Relaxed structures from a DFT study of the reaction O-H* + O-ZnEt* → (O)2Zn* + C2H6 (later ligand exchange; following O-H* + ZnEt2 → O-ZnEt* + C2H6; the grafted Zn is bonded to one O and one OH of the surface) on hydroxylated bixbyite In2O3(111), with 3.4 bridging OH per nm²

They can include metastable forms and reference structures, such as a clean host or a free molecule. Learned potentials proposed many of the starting structures, and made any amorphous part.

A slab (H10In48O78Zn), relaxed in r2SCAN+rVV10 with the first 49 atoms held:
137
Lattice="14.3236 0 0 -7.1618 12.4046 0 0 0 27.5" pbc="T T F"
H 4.276 0.312 6.001
H 11.913 3.546 6
H 5.291 8.563 6
H 0.086 6.326 6.257
H -1.729 9.163 6.256
H 1.632 9.319 6.257
O 4.125 0.157 6.938
O 12.12 3.493 6.937
O 5.232 8.755 6.94
O -0.043 6.332 7.211
O 1.694 9.202 7.21
O -1.659 9.272 7.21
O 3.449 5.996 7.622
O -3.696 6.416 7.621
O 0.241 12.394 7.621
O 8.838 3.029 7.812
O 5.363 3.233 7.812
O 7.277 6.14 7.812
O 10.528 0.13 7.859
O 2.008 3.218 7.858
O 8.942 9.052 7.859
In -1.904 5.331 8.169
In 3.492 8.091 8.17
In -1.595 11.385 8.169
In 3.666 1.933 8.328
In 7.031 1.986 8.265
In 10.812 2.209 8.328
In 9.084 5.096 8.264
In 5.364 5.319 8.264
In 7 8.26 8.328
In -0.003 8.269 8.389
In 1.7 5.216 8.525
In -3.497 8.32 8.525
In 1.79 11.269 8.525
In 0.347 2.245 8.673
In -5.394 10.978 8.673
In 5.04 11.583 8.672
O 1.87 0.644 8.817
O 12.826 1.298 8.816
O 6.782 10.46 8.818
O -0.257 4.351 9.133
O 3.517 10.007 9.134
O -3.268 10.448 9.133
O 5.279 0.783 9.196
O 11.002 4.181 9.196
O 5.198 7.437 9.195
O -1.653 7.294 9.305
O 1.667 7.327 9.305
O -0.021 10.185 9.306
O 7.337 2.221 10.344
O 5.46 4.937 10.33
O 8.73 5.184 10.35
O 10.541 1.833 10.549
O 3.485 2.354 10.52
O 7.45 8.19 10.512
O 1.946 4.887 10.68
O -3.904 8.284 10.704
O 1.952 11.651 10.712
O 0.313 2.033 10.834
O -5.55 11.143 10.831
O 5.243 11.652 10.834
In 12.558 1.366 11.112
In 6.873 10.162 11.132
In 2.069 0.87 11.159
In 5.402 1.31 11.188
In 10.498 4.04 11.215
In 5.566 7.066 11.212
In 0.007 4.151 11.302
In -3.589 10.342 11.326
In 3.567 10.324 11.307
In 7.171 4.113 11.378
In 0.257 10.483 11.44
In 3.818 4.229 11.467
In 1.782 6.926 11.452
In 8.9 6.986 11.49
In -2.065 7.394 11.463
In 8.783 1.175 11.556
O -0.296 6.263 11.762
O 1.845 9.034 11.776
O -1.602 9.553 11.805
O -1.923 3.408 11.922
O 5.153 9.028 11.933
O -3.246 12.392 11.954
O 6.881 0.065 12.104
O 10.823 5.928 12.142
O 3.758 6.419 12.124
O 5.604 3.039 12.388
O 8.902 3.226 12.413
O 7.005 6.017 12.382
O 12.739 0.988 13.211
O 7.195 10.408 13.189
O 1.668 0.977 13.298
O 0.293 3.976 13.462
O 3.322 4.077 13.468
O 9.014 7.502 13.494
O -3.893 10.229 13.515
O 3.55 10.678 13.478
O 9.108 0.693 13.716
O 1.484 6.987 13.789
O -1.859 7.625 13.785
In -0.345 6.04 13.948
In 2.088 9.078 13.939
O 0.363 10.257 13.932
In -1.8 9.679 13.99
In -1.632 3.076 14.092
In 5.363 9.469 14.132
In -3.738 12.341 14.129
In 7.192 12.328 14.125
In 7.127 0.074 14.219
In 11.097 0.182 14.341
In 3.5 6.071 14.332
In 10.647 6.351 14.344
In 1.884 2.94 14.484
In 8.981 2.93 14.504
In 5.201 3.194 14.457
In 7.279 6.309 14.464
In 8.731 9.328 14.512
O 3.775 8.158 14.742
O -1.999 5.062 14.764
O -1.85 11.618 14.794
O 7.026 2.128 14.884
O 8.953 5.027 14.876
O 5.465 5.249 14.887
O 3.668 1.839 15.033
O 10.944 2.24 14.968
O 6.886 8.303 15.063
O 0.021 1.985 15.349
O 5.541 11.424 15.294
O -5.847 11.246 15.51
O 2.179 4.804 15.687
O -4.054 8.118 15.678
H -0.107 1.949 16.304
H 2.307 4.802 16.64
H -4.062 8.046 16.637
Zn 6.973 11.025 16.696
O 6.435 10.894 18.4
H 7.158 10.703 19.003

A slab (H10In48O78Zn), relaxed in r2SCAN+rVV10 with the first 49 atoms held:
137
Lattice="14.3236 0 0 -7.1618 12.4046 0 0 0 27.5" pbc="T T F"
H 4.276 0.312 6.001
H 11.913 3.546 6
H 5.291 8.563 6
H 0.086 6.326 6.257
H -1.729 9.163 6.256
H 1.632 9.319 6.257
O 4.125 0.157 6.938
O 12.12 3.493 6.937
O 5.232 8.755 6.94
O -0.043 6.332 7.211
O 1.694 9.202 7.21
O -1.659 9.272 7.21
O 3.449 5.996 7.621
O -3.697 6.417 7.621
O 0.241 12.394 7.621
O 8.838 3.029 7.812
O 5.363 3.233 7.812
O 7.277 6.14 7.812
O 10.528 0.131 7.859
O 2.008 3.218 7.858
O 8.942 9.053 7.859
In -1.904 5.331 8.169
In 3.492 8.091 8.17
In -1.595 11.385 8.169
In 3.666 1.933 8.328
In 7.031 1.986 8.265
In 10.812 2.209 8.328
In 9.084 5.096 8.264
In 5.364 5.319 8.264
In 7 8.26 8.328
In -0.003 8.269 8.389
In 1.7 5.216 8.525
In -3.497 8.32 8.525
In 1.79 11.269 8.525
In 0.347 2.245 8.673
In -5.394 10.978 8.673
In 5.04 11.583 8.672
O 1.87 0.644 8.817
O 12.826 1.298 8.816
O 6.782 10.46 8.818
O -0.257 4.351 9.133
O 3.517 10.007 9.134
O -3.268 10.448 9.133
O 5.279 0.783 9.196
O 11.002 4.181 9.196
O 5.197 7.437 9.195
O -1.653 7.294 9.305
O 1.667 7.327 9.305
O -0.021 10.185 9.306
O 7.32 2.223 10.342
O 5.436 4.943 10.332
O 8.721 5.183 10.341
O 10.525 1.839 10.543
O 3.482 2.358 10.518
O 7.446 8.2 10.52
O 1.943 4.887 10.686
O -3.901 8.273 10.692
O 1.962 11.651 10.722
O 0.305 2.03 10.832
O -5.549 11.144 10.831
O 5.257 11.642 10.833
In 2.065 0.876 11.149
In 12.538 1.367 11.113
In 5.392 1.315 11.186
In 10.497 4.033 11.213
In 5.555 7.087 11.221
In 6.888 10.171 11.159
In 0.01 4.145 11.307
In -3.577 10.334 11.31
In 3.586 10.332 11.329
In 7.147 4.121 11.362
In 0.271 10.479 11.441
In 8.768 1.18 11.55
In 3.806 4.228 11.486
In 1.781 6.929 11.453
In 8.901 6.978 11.467
In -2.061 7.383 11.462
O -0.285 6.256 11.779
O 1.869 9.034 11.785
O -1.583 9.538 11.783
O -1.914 3.42 11.907
O 5.187 9.053 11.988
O -3.256 12.392 11.952
O 6.863 0.059 12.093
O 10.828 5.917 12.132
O 3.752 6.426 12.135
O 5.583 3.044 12.392
O 8.87 3.243 12.387
O 6.989 6.019 12.373
O 12.63 0.97 13.184
O 7.273 10.44 13.241
O 1.657 1.014 13.28
O 0.286 3.952 13.495
O 3.285 4.073 13.489
O 9.023 7.468 13.468
O -3.864 10.175 13.459
O 3.549 10.681 13.518
O 9.05 0.713 13.706
O 1.487 6.992 13.812
O -1.861 7.618 13.78
O 0.366 10.257 13.919
In -0.341 6.038 13.966
In 2.103 9.082 13.951
In -1.785 9.672 13.965
In -1.631 3.065 14.083
In -3.736 12.338 14.111
In -7.152 12.389 14.083
In 7.095 0.082 14.211
In 5.387 9.522 14.208
In 3.486 6.074 14.341
In 10.65 6.332 14.329
In 10.978 0.197 14.409
In 7.258 6.314 14.448
In 1.835 2.91 14.525
In 8.908 2.979 14.47
In 5.153 3.201 14.46
In 8.764 9.292 14.453
O -1.994 5.071 14.774
O 3.794 8.166 14.767
O -1.861 11.606 14.794
O 6.979 2.141 14.887
O 10.872 2.372 14.862
O 8.921 5.057 14.896
O 5.444 5.257 14.893
O 6.925 8.314 15.046
O 3.634 1.833 15.061
O -5.423 11.4 15.347
O 5.614 11.508 15.262
O -0.201 1.807 15.444
O 2.141 4.778 15.701
O -4.065 8.131 15.675
H -5.409 11.556 16.297
Zn 12.843 0.799 16.389
H -4.176 8.007 16.622
H 2.201 4.789 16.66
O 11.04 0.461 16.783
H 10.6 1.314 16.886
